Relaxed structures from a DFT study of Co(acac)2 adsorbed on Al/Co-terminated CoAl(110) precovered with 4.4 C2H5 per nm²

They can include metastable forms and reference structures, such as a clean host or a free molecule. Learned potentials proposed many of the starting structures, and made any amorphous part.

A slab (Al56C14Co56H35), relaxed in rev-vdW-DF2 with the first 56 atoms held:
161
Lattice="13.9062 0 0 -4.6354 11.472 0 0 0 25" pbc="T T F"
Al 0 0 6
Al 6.953 0 6
Co 4.635 0.819 6
Co 11.589 0.819 6
Al 2.318 1.639 6
Al 9.271 1.639 6
Co 0 2.458 6
Co 6.953 2.458 6
Al 4.635 3.278 6
Al 11.589 3.278 6
Co 2.318 4.097 6
Co 9.271 4.097 6
Al 0 4.917 6
Al 6.953 4.917 6
Co -2.318 5.736 6
Co 4.635 5.736 6
Al 2.318 6.555 6
Al 9.271 6.555 6
Co 0 7.375 6
Co 6.953 7.375 6
Al -2.318 8.194 6
Al 4.635 8.194 6
Co 2.318 9.014 6
Co 9.271 9.014 6
Al 0 9.833 6
Al 6.953 9.833 6
Co -2.318 10.653 6
Co 4.635 10.653 6
Al 3.477 0 8.007
Al 10.43 0 8.007
Co 1.159 0.819 8.007
Co 8.112 0.819 8.007
Al 5.794 1.639 8.007
Al 12.747 1.639 8.007
Co 3.477 2.458 8.007
Co 10.43 2.458 8.007
Al 1.159 3.278 8.007
Al 8.112 3.278 8.007
Co -1.159 4.097 8.007
Co 5.794 4.097 8.007
Al 3.477 4.917 8.007
Al 10.43 4.917 8.007
Co 1.159 5.736 8.007
Co 8.112 5.736 8.007
Al -1.159 6.555 8.007
Al 5.794 6.555 8.007
Co 3.477 7.375 8.007
Co 10.43 7.375 8.007
Al 1.159 8.194 8.007
Al 8.112 8.194 8.007
Co -1.159 9.014 8.007
Co 5.794 9.014 8.007
Al -3.477 9.833 8.007
Al 3.477 9.833 8.007
Co 1.159 10.653 8.007
Co 8.112 10.653 8.007
Al 6.949 0.006 10.001
Al 13.898 0.011 10.041
Co 4.626 0.815 10.003
Co 11.596 0.827 10.002
Al 2.313 1.645 10.001
Al 9.262 1.65 10.041
Co -0.01 2.453 10.003
Co 6.961 2.466 10.002
Al 4.627 3.289 10.042
Al 11.584 3.284 10.001
Co 2.325 4.105 10.002
Co 9.261 4.092 10.003
Al -0.008 4.928 10.042
Al 6.949 4.923 10
Co -2.31 5.744 10.002
Co 4.626 5.731 10.003
Al 2.313 6.562 10.001
Al 9.263 6.567 10.041
Co -0.01 7.37 10.002
Co 6.961 7.382 10.002
Al -2.322 8.2 10.001
Al 4.627 8.206 10.041
Co 2.325 9.021 10.002
Co 9.261 9.009 10.002
Al -0.008 9.845 10.041
Al 6.949 9.839 10.001
Co 4.626 10.648 10.003
Co -2.311 10.66 10.002
Al 10.341 0.125 11.997
Co 7.983 0.832 12.006
Co 1.189 0.946 12.006
Al 5.706 1.764 11.997
Co 3.348 2.471 12.006
Co 10.46 2.584 12.006
Al 1.071 3.403 11.997
Co -1.288 4.11 12.006
Co 5.825 4.223 12.006
Al 10.341 5.042 11.997
Co 7.983 5.749 12.006
Co 1.189 5.862 12.006
Al 5.706 6.681 11.997
Co 3.348 7.388 12.005
Co 10.46 7.501 12.006
Al 1.071 8.32 11.997
Co -1.288 9.027 12.006
Co 5.825 9.14 12.006
Al -3.565 9.959 11.997
Co 7.983 10.666 12.006
Co 1.19 10.779 12.006
Al 12.759 1.622 12.095
Al 8.123 3.261 12.095
Al 3.488 4.899 12.095
Al -1.147 6.538 12.095
Al 8.123 8.177 12.095
Al 3.488 9.816 12.095
Al -1.148 11.455 12.095
C 2.629 1.196 13.678
C 11.899 2.835 13.678
C 7.264 4.474 13.678
C 2.629 6.113 13.678
C -2.006 7.752 13.678
C 7.265 9.391 13.678
C 2.629 11.03 13.678
H 7.589 0.637 13.838
H 1.502 1.259 13.834
H 2.954 2.276 13.838
H 10.773 2.898 13.834
H 12.224 3.915 13.837
H 6.138 4.537 13.833
H 7.589 5.554 13.836
H 1.502 6.176 13.834
H 2.954 7.193 13.837
H -3.132 7.813 13.835
H -1.683 8.833 13.837
H 6.139 9.451 13.835
H 7.588 10.472 13.837
H 1.503 11.091 13.835
C 3.181 0.403 14.886
H 4.282 0.373 14.889
H 12.094 1.001 14.889
H -0.354 2.012 14.889
C 12.451 2.043 14.886
H 7.458 2.64 14.889
C 7.815 3.682 14.886
H 8.916 3.651 14.889
H 2.825 4.279 14.889
C 3.181 5.321 14.887
H 4.282 5.291 14.889
H -1.802 5.917 14.888
H -0.35 6.937 14.889
C -1.451 6.961 14.886
H 7.471 7.556 14.886
C 7.82 8.6 14.886
H 8.921 8.576 14.889
H 2.829 9.194 14.887
C 3.183 10.237 14.886
H 4.284 10.208 14.888
H -1.81 10.833 14.887
H 2.857 0.867 15.834
H 12.129 2.509 15.834
H 7.493 4.148 15.834
H 2.858 5.787 15.834
H -1.777 7.424 15.834
H 7.493 9.062 15.834
H 2.859 10.7 15.834

A slab (Al56C14Co56H35), relaxed in rev-vdW-DF2 with the first 56 atoms held:
161
Lattice="13.9062 0 0 -4.6354 11.472 0 0 0 25" pbc="T T F"
Al 0 0 6
Al 6.953 0 6
Co 4.635 0.819 6
Co 11.589 0.819 6
Al 2.318 1.639 6
Al 9.271 1.639 6
Co 0 2.458 6
Co 6.953 2.458 6
Al 4.635 3.278 6
Al 11.589 3.278 6
Co 2.318 4.097 6
Co 9.271 4.097 6
Al 0 4.917 6
Al 6.953 4.917 6
Co -2.318 5.736 6
Co 4.635 5.736 6
Al 2.318 6.555 6
Al 9.271 6.555 6
Co 0 7.375 6
Co 6.953 7.375 6
Al -2.318 8.194 6
Al 4.635 8.194 6
Co 2.318 9.014 6
Co 9.271 9.014 6
Al 0 9.833 6
Al 6.953 9.833 6
Co -2.318 10.653 6
Co 4.635 10.653 6
Al 3.477 0 8.007
Al 10.43 0 8.007
Co 1.159 0.819 8.007
Co 8.112 0.819 8.007
Al 5.794 1.639 8.007
Al 12.747 1.639 8.007
Co 3.477 2.458 8.007
Co 10.43 2.458 8.007
Al 1.159 3.278 8.007
Al 8.112 3.278 8.007
Co -1.159 4.097 8.007
Co 5.794 4.097 8.007
Al 3.477 4.917 8.007
Al 10.43 4.917 8.007
Co 1.159 5.736 8.007
Co 8.112 5.736 8.007
Al -1.159 6.555 8.007
Al 5.794 6.555 8.007
Co 3.477 7.375 8.007
Co 10.43 7.375 8.007
Al 1.159 8.194 8.007
Al 8.112 8.194 8.007
Co -1.159 9.014 8.007
Co 5.794 9.014 8.007
Al -3.477 9.833 8.007
Al 3.477 9.833 8.007
Co 1.159 10.653 8.007
Co 8.112 10.653 8.007
Co 4.646 0.823 10.002
Co 11.582 0.811 10.002
Al 2.323 1.631 10.001
Al 9.28 1.626 10.041
Co 6.946 2.45 10.002
Co 0.01 2.462 10.002
Al 4.644 3.265 10.041
Al 11.594 3.27 10.001
Co 2.311 4.088 10.002
Co 9.281 4.101 10.002
Al 0.009 4.904 10.041
Al 6.958 4.909 10.001
Co 4.646 5.74 10.003
Co 11.582 5.727 10.002
Al 2.323 6.548 10.001
Al 9.28 6.543 10.041
Co 0.01 7.379 10.003
Co 6.946 7.366 10.002
Al -2.313 8.187 10.001
Al 4.644 8.182 10.041
Co 2.311 9.005 10.002
Co 9.281 9.017 10.002
Al 0.009 9.821 10.041
Al 6.958 9.826 10.001
Co -2.325 10.644 10.002
Co 4.646 10.656 10.002
Al -4.627 11.46 10.041
Al 2.323 11.465 10.001
Co 8.083 0.692 12.007
Co 1.289 0.804 12.006
Al 12.837 1.512 11.996
Co 3.447 2.33 12.006
Co 10.56 2.443 12.006
Al 8.201 3.151 11.996
Co -1.188 3.969 12.006
Co 5.924 4.082 12.007
Al 3.566 4.79 11.997
Co 8.083 5.607 12.006
Co 1.289 5.721 12.006
Al -1.069 6.428 11.997
Co 3.448 7.247 12.006
Co 10.56 7.359 12.006
Al 8.202 8.067 11.996
Co -1.188 8.886 12.007
Co 5.924 8.998 12.006
Al 3.566 9.706 11.996
Co 8.083 10.525 12.006
Co 1.289 10.637 12.006
Al -1.069 11.345 11.997
Al 10.419 0.015 12.095
Al 5.783 1.654 12.095
Al 1.148 3.293 12.095
Al 10.419 4.931 12.095
Al 5.785 6.571 12.095
Al 1.149 8.21 12.095
Al -3.488 9.848 12.095
C 6.64 0.439 13.674
C 2.006 2.079 13.673
C 11.276 3.717 13.673
C 6.645 5.359 13.673
C 2.007 6.996 13.673
C -2.632 8.633 13.673
C 6.642 10.273 13.673
H 7.767 0.384 13.83
H 1.687 0.997 13.829
H 3.133 2.022 13.83
H 10.958 2.634 13.829
H 12.403 3.661 13.829
H 6.319 4.279 13.83
H 7.772 5.295 13.829
H 1.683 5.915 13.829
H 3.134 6.935 13.83
H -2.947 7.549 13.829
H -1.504 8.58 13.83
H 6.32 9.191 13.829
H 7.768 10.214 13.83
H 1.687 10.828 13.829
H 11.07 0.629 14.893
H 4.98 1.223 14.899
C 6.081 1.22 14.887
H 6.41 2.271 14.887
H 0.349 2.873 14.896
C 1.45 2.861 14.887
H 1.788 3.909 14.89
H 9.618 4.502 14.899
C 10.719 4.497 14.887
H 11.05 5.547 14.889
C 6.098 6.147 14.887
H 4.998 6.191 14.888
H 6.466 7.184 14.899
H 0.355 7.814 14.89
C 1.456 7.781 14.887
H 1.813 8.823 14.897
C -3.192 9.411 14.887
H 9.613 9.406 14.901
H -2.871 10.465 14.885
H 4.986 11.079 14.892
C 6.087 11.057 14.887
H 6.424 0.762 15.832
H 1.788 2.4 15.832
H 11.061 4.038 15.832
H 6.413 5.67 15.832
H 1.778 7.309 15.832
H -2.843 8.958 15.832
H 6.416 10.589 15.832

A slab (Al56C14Co56H35), relaxed in rev-vdW-DF2 with the first 56 atoms held:
161
Lattice="13.9062 0 0 -4.6354 11.472 0 0 0 25" pbc="T T F"
Al 0 0 6
Al 6.953 0 6
Co 4.635 0.819 6
Co 11.589 0.819 6
Al 2.318 1.639 6
Al 9.271 1.639 6
Co 0 2.458 6
Co 6.953 2.458 6
Al 4.635 3.278 6
Al 11.589 3.278 6
Co 2.318 4.097 6
Co 9.271 4.097 6
Al 0 4.917 6
Al 6.953 4.917 6
Co -2.318 5.736 6
Co 4.635 5.736 6
Al 2.318 6.555 6
Al 9.271 6.555 6
Co 0 7.375 6
Co 6.953 7.375 6
Al -2.318 8.194 6
Al 4.635 8.194 6
Co 2.318 9.014 6
Co 9.271 9.014 6
Al 0 9.833 6
Al 6.953 9.833 6
Co -2.318 10.653 6
Co 4.635 10.653 6
Al 3.477 0 8.007
Al 10.43 0 8.007
Co 1.159 0.819 8.007
Co 8.112 0.819 8.007
Al 5.794 1.639 8.007
Al 12.747 1.639 8.007
Co 3.477 2.458 8.007
Co 10.43 2.458 8.007
Al 1.159 3.278 8.007
Al 8.112 3.278 8.007
Co -1.159 4.097 8.007
Co 5.794 4.097 8.007
Al 3.477 4.917 8.007
Al 10.43 4.917 8.007
Co 1.159 5.736 8.007
Co 8.112 5.736 8.007
Al -1.159 6.555 8.007
Al 5.794 6.555 8.007
Co 3.477 7.375 8.007
Co 10.43 7.375 8.007
Al 1.159 8.194 8.007
Al 8.112 8.194 8.007
Co -1.159 9.014 8.007
Co 5.794 9.014 8.007
Al -3.477 9.833 8.007
Al 3.477 9.833 8.007
Co 1.159 10.653 8.007
Co 8.112 10.653 8.007
Al -0.003 0.006 10
Al 6.949 0.009 10.043
Co 4.645 0.825 10.003
Co 11.579 0.815 10.006
Al 2.311 1.648 10.04
Al 9.267 1.643 10.005
Co 0.007 2.466 10.002
Co 6.946 2.452 10.006
Al 4.631 3.282 10
Al 11.583 3.287 10.039
Co 2.307 4.091 10.002
Co 9.265 4.107 9.999
Al -0.005 4.924 10.003
Al 6.941 4.925 10.043
Co 4.643 5.743 10.002
Co 11.581 5.747 9.99
Al 2.307 6.566 10.041
Al 9.264 6.566 9.998
Co 0.004 7.381 10.008
Co 6.948 7.373 10.004
Al -2.327 8.208 10.047
Al 4.634 8.2 10.002
Co 2.311 9.008 10.004
Co 9.276 9.028 9.988
Al -0.003 9.838 10.001
Al 6.947 9.845 10.038
Co -2.327 10.644 10.005
Co 4.647 10.658 10.006
Al 3.392 0.122 11.995
Co 1.035 0.826 12.004
Co 8.148 0.939 12.012
Al 12.666 1.753 11.998
Co 10.308 2.449 12.017
Co 3.507 2.582 12.005
Al 8.027 3.394 12.017
Co 5.665 4.106 12.005
Co -1.11 4.212 12.015
Al 10.472 4.859 12.029
Al 3.386 5.037 11.995
Co 1.025 5.748 12.012
Co 8.181 5.813 12.025
Al -1.268 6.682 12.017
Co 10.263 7.298 12.036
Co 3.506 7.496 12.005
Al 8.055 8.309 11.981
Co 5.695 9.009 12.009
Co -1.121 9.138 12.012
Al 3.4 9.95 11.998
Co 1.037 10.664 12.007
Co 8.159 10.755 12.008
Al 5.809 1.619 12.096
Al 1.171 3.255 12.097
Al 5.81 6.529 12.081
Al 1.171 8.176 12.097
Al -3.458 9.787 12.092
Al 5.818 11.443 12.102
C 9.584 1.195 13.688
C 4.953 2.835 13.673
C 0.303 4.485 13.686
H 8.301 6.05 13.72
C 9.166 6.859 13.736
C 4.952 7.724 13.666
C 0.316 9.393 13.679
C -4.299 11.035 13.665
H 0.639 0.658 13.799
H 8.452 1.219 13.833
H 3.827 2.892 13.832
H 5.272 3.919 13.825
H 0.664 5.56 13.824
H 3.816 7.794 13.795
H 5.274 8.802 13.837
H -0.808 9.462 13.84
H 0.649 10.472 13.833
H 8.485 11.078 13.846
H 9.873 2.275 13.876
H -0.81 4.579 13.875
H 8.602 7.719 14.168
H 10.513 5.372 14.655
H 1.967 3.604 14.848
C 10.146 0.393 14.887
H 11.246 0.416 14.912
H 5.169 1.011 14.898
H 6.612 2.042 14.894
C 5.511 2.058 14.889
H 0.463 2.668 14.923
C 0.87 3.69 14.886
H 5.075 5.892 14.885
C 10.061 6.35 14.89
C 5.451 6.927 14.894
H 6.549 6.876 14.938
H 0.501 7.563 14.898
C 0.868 8.602 14.889
H 1.968 8.56 14.886
H 10.012 9.218 14.872
C -3.684 10.296 14.878
H -2.59 10.414 14.898
H 5.207 10.806 14.857
H 10.888 7.05 15.08
H 9.78 0.817 15.838
H 5.179 2.525 15.832
H 0.608 4.189 15.835
H 9.483 6.236 15.826
H 5.103 7.399 15.829
H 0.554 9.075 15.836
H -4.081 10.709 15.823

A slab (Al56C14Co56H35), relaxed in rev-vdW-DF2 with the first 56 atoms held:
161
Lattice="13.9062 0 0 -4.6354 11.472 0 0 0 25" pbc="T T F"
Al 0 0 6
Al 6.953 0 6
Co 4.635 0.819 6
Co 11.589 0.819 6
Al 2.318 1.639 6
Al 9.271 1.639 6
Co 0 2.458 6
Co 6.953 2.458 6
Al 4.635 3.278 6
Al 11.589 3.278 6
Co 2.318 4.097 6
Co 9.271 4.097 6
Al 0 4.917 6
Al 6.953 4.917 6
Co -2.318 5.736 6
Co 4.635 5.736 6
Al 2.318 6.555 6
Al 9.271 6.555 6
Co 0 7.375 6
Co 6.953 7.375 6
Al -2.318 8.194 6
Al 4.635 8.194 6
Co 2.318 9.014 6
Co 9.271 9.014 6
Al 0 9.833 6
Al 6.953 9.833 6
Co -2.318 10.653 6
Co 4.635 10.653 6
Al 3.477 0 8.007
Al 10.43 0 8.007
Co 1.159 0.819 8.007
Co 8.112 0.819 8.007
Al 5.794 1.639 8.007
Al 12.747 1.639 8.007
Co 3.477 2.458 8.007
Co 10.43 2.458 8.007
Al 1.159 3.278 8.007
Al 8.112 3.278 8.007
Co -1.159 4.097 8.007
Co 5.794 4.097 8.007
Al 3.477 4.917 8.007
Al 10.43 4.917 8.007
Co 1.159 5.736 8.007
Co 8.112 5.736 8.007
Al -1.159 6.555 8.007
Al 5.794 6.555 8.007
Co 3.477 7.375 8.007
Co 10.43 7.375 8.007
Al 1.159 8.194 8.007
Al 8.112 8.194 8.007
Co -1.159 9.014 8.007
Co 5.794 9.014 8.007
Al -3.477 9.833 8.007
Al 3.477 9.833 8.007
Co 1.159 10.653 8.007
Co 8.112 10.653 8.007
Al -0.003 0.005 10
Al 6.949 0.009 10.043
Co 4.645 0.825 10.003
Co 11.579 0.814 10.006
Al 2.311 1.648 10.04
Al 9.267 1.643 10.005
Co 0.007 2.466 10.002
Co 6.946 2.452 10.006
Al 4.631 3.282 10
Al 11.583 3.287 10.039
Co 2.307 4.091 10.002
Co 9.265 4.107 9.999
Al -0.005 4.924 10.003
Al 6.941 4.925 10.042
Co 4.642 5.743 10.002
Co 11.581 5.747 9.99
Al 2.307 6.566 10.041
Al 9.264 6.565 9.998
Co 0.004 7.381 10.008
Co 6.948 7.373 10.004
Al -2.327 8.208 10.048
Al 4.634 8.2 10.002
Co 2.311 9.007 10.005
Co 9.276 9.027 9.988
Al -0.003 9.838 10.001
Al 6.947 9.845 10.038
Co -2.327 10.644 10.005
Co 4.647 10.658 10.006
Al 3.392 0.122 11.995
Co 1.036 0.827 12.004
Co 8.148 0.939 12.012
Al 12.666 1.753 11.998
Co 10.308 2.448 12.018
Co 3.507 2.582 12.005
Al 8.027 3.393 12.018
Co 5.665 4.105 12.005
Co -1.111 4.212 12.015
Al 10.472 4.858 12.029
Al 3.386 5.037 11.995
Co 1.025 5.748 12.012
Co 8.181 5.813 12.025
Al -1.268 6.682 12.017
Co 10.262 7.297 12.035
Co 3.506 7.496 12.005
Al 8.055 8.309 11.981
Co 5.695 9.009 12.009
Co -1.121 9.138 12.013
Al 3.4 9.949 11.998
Co 1.037 10.663 12.007
Co 8.159 10.755 12.007
Al 5.809 1.619 12.096
Al 1.171 3.255 12.097
Al 5.81 6.529 12.081
Al 1.171 8.175 12.097
Al -3.459 9.786 12.093
Al 5.817 11.443 12.102
C 9.584 1.194 13.689
C 4.951 2.834 13.673
C 0.302 4.483 13.686
H 8.301 6.051 13.719
C 9.161 6.865 13.733
C 4.952 7.724 13.665
C 0.318 9.393 13.679
C -4.3 11.034 13.664
H 0.647 0.657 13.791
H 8.452 1.219 13.833
H 3.826 2.893 13.831
H 5.273 3.917 13.825
H 0.664 5.558 13.825
H 3.816 7.794 13.794
H 5.274 8.801 13.838
H -0.806 9.462 13.84
H 0.65 10.472 13.833
H 8.486 11.086 13.846
H 9.873 2.274 13.877
H -0.812 4.578 13.874
H 8.592 7.723 14.163
H 10.512 5.387 14.659
H 1.964 3.6 14.849
C 10.145 0.391 14.887
H 11.245 0.416 14.912
H 5.158 1.01 14.898
H 6.607 2.031 14.893
C 5.506 2.054 14.889
H 0.459 2.664 14.92
C 0.867 3.686 14.886
H 5.071 5.891 14.884
C 10.057 6.364 14.89
C 5.449 6.925 14.894
H 6.547 6.872 14.938
H 0.506 7.563 14.898
C 0.87 8.603 14.889
H 1.971 8.563 14.887
H 9.957 9.232 14.903
C -3.692 10.3 14.883
H -2.593 10.369 14.883
H 5.207 10.805 14.855
H 10.882 7.067 15.077
H 9.779 0.815 15.838
H 5.178 2.525 15.832
H 0.603 4.184 15.835
H 9.479 6.253 15.826
H 5.102 7.398 15.829
H 0.554 9.075 15.835
H -4.054 10.749 15.824

A slab (Al56C24Co57H49O4, net moment 0.9 μB), relaxed in rev-vdW-DF2 with the first 56 atoms held:
190
Lattice="13.9062 0 0 -4.6354 11.472 0 0 0 27.5" pbc="T T F"
Al 0 0 6
Al 6.953 0 6
Co 4.635 0.819 6
Co 11.589 0.819 6
Al 2.318 1.639 6
Al 9.271 1.639 6
Co 0 2.458 6
Co 6.953 2.458 6
Al 4.635 3.278 6
Al 11.589 3.278 6
Co 2.318 4.097 6
Co 9.271 4.097 6
Al 0 4.917 6
Al 6.953 4.917 6
Co -2.318 5.736 6
Co 4.635 5.736 6
Al 2.318 6.555 6
Al 9.271 6.555 6
Co 0 7.375 6
Co 6.953 7.375 6
Al -2.318 8.194 6
Al 4.635 8.194 6
Co 2.318 9.014 6
Co 9.271 9.014 6
Al 0 9.833 6
Al 6.953 9.833 6
Co -2.318 10.653 6
Co 4.635 10.653 6
Al 3.477 0 8.007
Al 10.43 0 8.007
Co 1.159 0.819 8.007
Co 8.112 0.819 8.007
Al 5.794 1.639 8.007
Al 12.747 1.639 8.007
Co 3.477 2.458 8.007
Co 10.43 2.458 8.007
Al 1.159 3.278 8.007
Al 8.112 3.278 8.007
Co -1.159 4.097 8.007
Co 5.794 4.097 8.007
Al 3.477 4.917 8.007
Al 10.43 4.917 8.007
Co 1.159 5.736 8.007
Co 8.112 5.736 8.007
Al -1.159 6.555 8.007
Al 5.794 6.555 8.007
Co 3.477 7.375 8.007
Co 10.43 7.375 8.007
Al 1.159 8.194 8.007
Al 8.112 8.194 8.007
Co -1.159 9.014 8.007
Co 5.794 9.014 8.007
Al -3.477 9.833 8.007
Al 3.477 9.833 8.007
Co 1.159 10.653 8.007
Co 8.112 10.653 8.007
Al 6.951 0.008 10.042
Al 13.902 0.006 10
Co 4.645 0.824 9.999
Co 11.579 0.815 10.005
Al 2.31 1.649 10.037
Al 9.266 1.644 10.005
Co 0.006 2.466 10.002
Co 6.946 2.452 10.004
Al 4.631 3.283 9.998
Al 11.582 3.288 10.039
Co 2.306 4.093 10.001
Co 9.264 4.108 10
Al -0.005 4.925 10.003
Al 6.942 4.924 10.045
Co 4.643 5.744 10.003
Co 11.581 5.748 9.991
Al 2.308 6.566 10.042
Al 9.262 6.565 9.998
Co 0.005 7.382 10.009
Co 6.949 7.373 10.005
Al -2.327 8.209 10.047
Al 4.635 8.2 10.004
Co 2.312 9.007 10.006
Co 9.275 9.028 9.989
Al -0.003 9.837 10
Al 6.947 9.844 10.04
Co -2.328 10.644 10.005
Co 4.647 10.658 10.006
Al 3.392 0.122 11.99
Co 1.036 0.829 12.003
Co 8.153 0.94 12.016
Al 12.664 1.754 11.999
Co 10.306 2.447 12.019
Co 3.503 2.584 11.998
Al 8.024 3.393 12.019
Co 5.664 4.096 12.007
Co -1.111 4.213 12.017
Al 10.473 4.859 12.031
Al 3.388 5.036 11.995
Co 1.026 5.749 12.013
Co 8.185 5.811 12.031
Al -1.266 6.683 12.016
Co 10.265 7.3 12.031
Co 3.509 7.494 12.008
Al 8.057 8.309 11.987
Co 5.695 9.003 12.012
Co -1.12 9.139 12.013
Al 3.403 9.95 12.005
Co 1.039 10.663 12
Co 8.159 10.755 12.007
Al 5.808 1.614 12.084
Al 1.17 3.258 12.097
Al 5.814 6.527 12.081
Al 1.174 8.175 12.102
Al -3.458 9.788 12.095
Al 5.818 11.442 12.104
C 9.587 1.222 13.683
C 4.907 2.792 13.659
C 0.31 4.489 13.688
H 8.319 6.068 13.739
C 9.154 6.904 13.732
C 4.943 7.713 13.676
C 0.329 9.403 13.672
C -4.3 11.039 13.663
H 0.649 0.663 13.784
H 3.779 2.885 13.803
H 0.662 5.568 13.824
H 3.803 7.763 13.795
H -0.795 9.474 13.838
H 0.662 10.485 13.813
H 8.485 11.095 13.844
H 8.459 1.228 13.852
H 9.864 2.304 13.88
H 5.263 3.85 13.867
H -0.804 4.575 13.877
H 5.245 8.784 13.884
H 8.566 7.757 14.15
H 10.51 5.459 14.697
H 4.955 0.907 14.799
C 5.394 1.916 14.837
H 5.196 5.806 14.773
H 5.276 10.819 14.803
C 10.187 0.413 14.857
H 11.288 0.47 14.864
H 6.489 1.791 14.857
H 0.501 2.673 14.926
H 1.984 3.645 14.863
C 0.884 3.704 14.892
C 10.086 6.46 14.885
C 5.441 6.875 14.878
H 0.526 7.599 14.928
C 0.886 8.64 14.897
H 1.988 8.608 14.897
H 9.926 9.254 14.931
C -3.699 10.315 14.891
H -2.599 10.361 14.886
H 6.533 6.949 14.999
H 10.932 7.153 14.996
H 9.812 0.796 15.818
H 5.098 2.372 15.795
H 8.203 3.891 15.78
H 0.602 4.197 15.84
H 9.544 6.422 15.848
H 4.971 7.233 15.81
H 0.573 9.14 15.83
H -4.046 10.788 15.826
H 6.354 9.576 16.56
C 8.254 3.974 16.881
H 9.312 3.88 17.164
H 7.879 4.965 17.166
O 7.974 1.695 17.419
C 7.445 2.867 17.498
C 6.063 9.352 17.598
O 4.25 10.857 17.68
H 0.609 7.613 17.824
H 6.323 8.309 17.821
C 4.593 9.62 17.791
Co 7.213 0.101 17.938
C 6.188 3.126 18.057
H 5.844 4.159 18.112
H 4.082 7.564 18.138
C 3.698 8.581 18.069
H 6.645 10.021 18.248
H 3.196 2.004 18.29
C 2.332 8.798 18.29
O 1.768 9.956 18.275
O 5.605 0.85 18.422
C 5.325 2.106 18.475
H 1.937 6.686 18.587
C 1.407 7.647 18.581
C 3.944 2.424 18.981
H 3.779 3.504 19.074
H 0.92 7.8 19.556
H 3.785 1.944 19.957
